Relaxed surfaces of BaPd3Ag2 (P6/mmm)

Miller indices refer to the conventional cell with roughly a = 5.7 Å, c = 4.5 Å. A slab's termination, or an adsorbate's site, needn't be the most stable one. Unless it was free, the lattice is the bulk crystal's, which may come from another functional.

A (10-10) slab with O added as an adsorbate (8 Ag, 4 Ba, 1 O and 12 Pd atoms), relaxed in RPBE with the first 14 atoms held:
25
Lattice="7.3467 0 0 1.7613 7.1324 0 0 0 25.8185" pbc="T T F"
Pd 0.881 3.566 6.826
Ba 4.554 3.566 7.063
Ag 2.106 1.538 8.221
Ag 7.002 5.595 8.221
Pd 7.019 2.771 9.171
Pd 2.089 4.362 9.171
Pd 4.697 0.974 9.271
Pd 4.411 6.159 9.271
Ag 0 0 9.538
Ag 4.554 3.566 10.249
Ba 2.132 1.676 11.659
Pd 6.112 1.677 11.659
Pd 2.996 5.456 11.659
Ba 6.976 5.456 11.659
Ag 4.567 3.584 13.191
Ag 0.028 0.029 13.807
Pd 4.756 0.976 14.031
Pd 4.434 6.221 13.974
Pd 7.065 2.807 14.094
Pd 2.062 4.402 14.066
Ag 2.19 1.594 15.025
Ag 6.963 5.57 15.045
Pd 0.953 3.597 16.395
Ba 4.425 3.809 16.714
O 2.333 3.729 17.713

A (10-10) slab with O added as an adsorbate (8 Ag, 4 Ba, 1 O and 12 Pd atoms), relaxed in RPBE with the first 14 atoms held:
25
Lattice="7.3467 0 0 1.7613 7.1324 0 0 0 25.8185" pbc="T T F"
Pd 0.881 3.566 6.826
Ba 4.554 3.566 7.063
Ag 2.106 1.538 8.221
Ag 7.002 5.595 8.221
Pd 7.019 2.771 9.171
Pd 2.089 4.362 9.171
Pd 4.697 0.974 9.271
Pd 4.411 6.159 9.271
Ag 0 0 9.538
Ag 4.554 3.566 10.249
Ba 2.132 1.676 11.659
Pd 6.112 1.677 11.659
Pd 2.996 5.456 11.659
Ba 6.976 5.456 11.659
Ag 4.559 3.561 13.154
Ag 0.008 0.022 13.808
Pd 4.696 0.947 13.975
Pd 2.053 4.389 14.049
Pd 4.4 6.169 13.969
Pd 7.039 2.773 14.102
Ag 6.943 5.584 15.037
Ag 2.156 1.414 15.222
Pd 0.899 3.608 16.354
Ba 4.545 3.51 16.581
O 2.428 2.696 17.202

A (10-10) slab (8 Ag, 4 Ba and 12 Pd atoms), relaxed in RPBE with the first 14 atoms held:
24
Lattice="7.3467 0 0 1.7613 7.1324 0 0 0 25.8185" pbc="T T F"
Pd 0.881 3.566 6.826
Ba 4.554 3.566 7.063
Ag 2.106 1.538 8.221
Ag 7.002 5.595 8.221
Pd 7.019 2.771 9.171
Pd 2.089 4.362 9.171
Pd 4.697 0.974 9.271
Pd 4.411 6.159 9.271
Ag 0 0 9.538
Ag 4.554 3.566 10.249
Ba 2.132 1.676 11.659
Pd 6.112 1.677 11.659
Pd 2.996 5.456 11.659
Ba 6.976 5.456 11.659
Ag 4.555 3.567 13.073
Ag 0.007 0.001 13.775
Pd 4.707 0.976 14.05
Pd 4.417 6.161 14.05
Pd 7.022 2.77 14.141
Pd 2.092 4.363 14.149
Ag 2.117 1.543 15.095
Ag 7.01 5.601 15.1
Ba 4.564 3.578 16.255
Pd 8.222 3.561 16.489
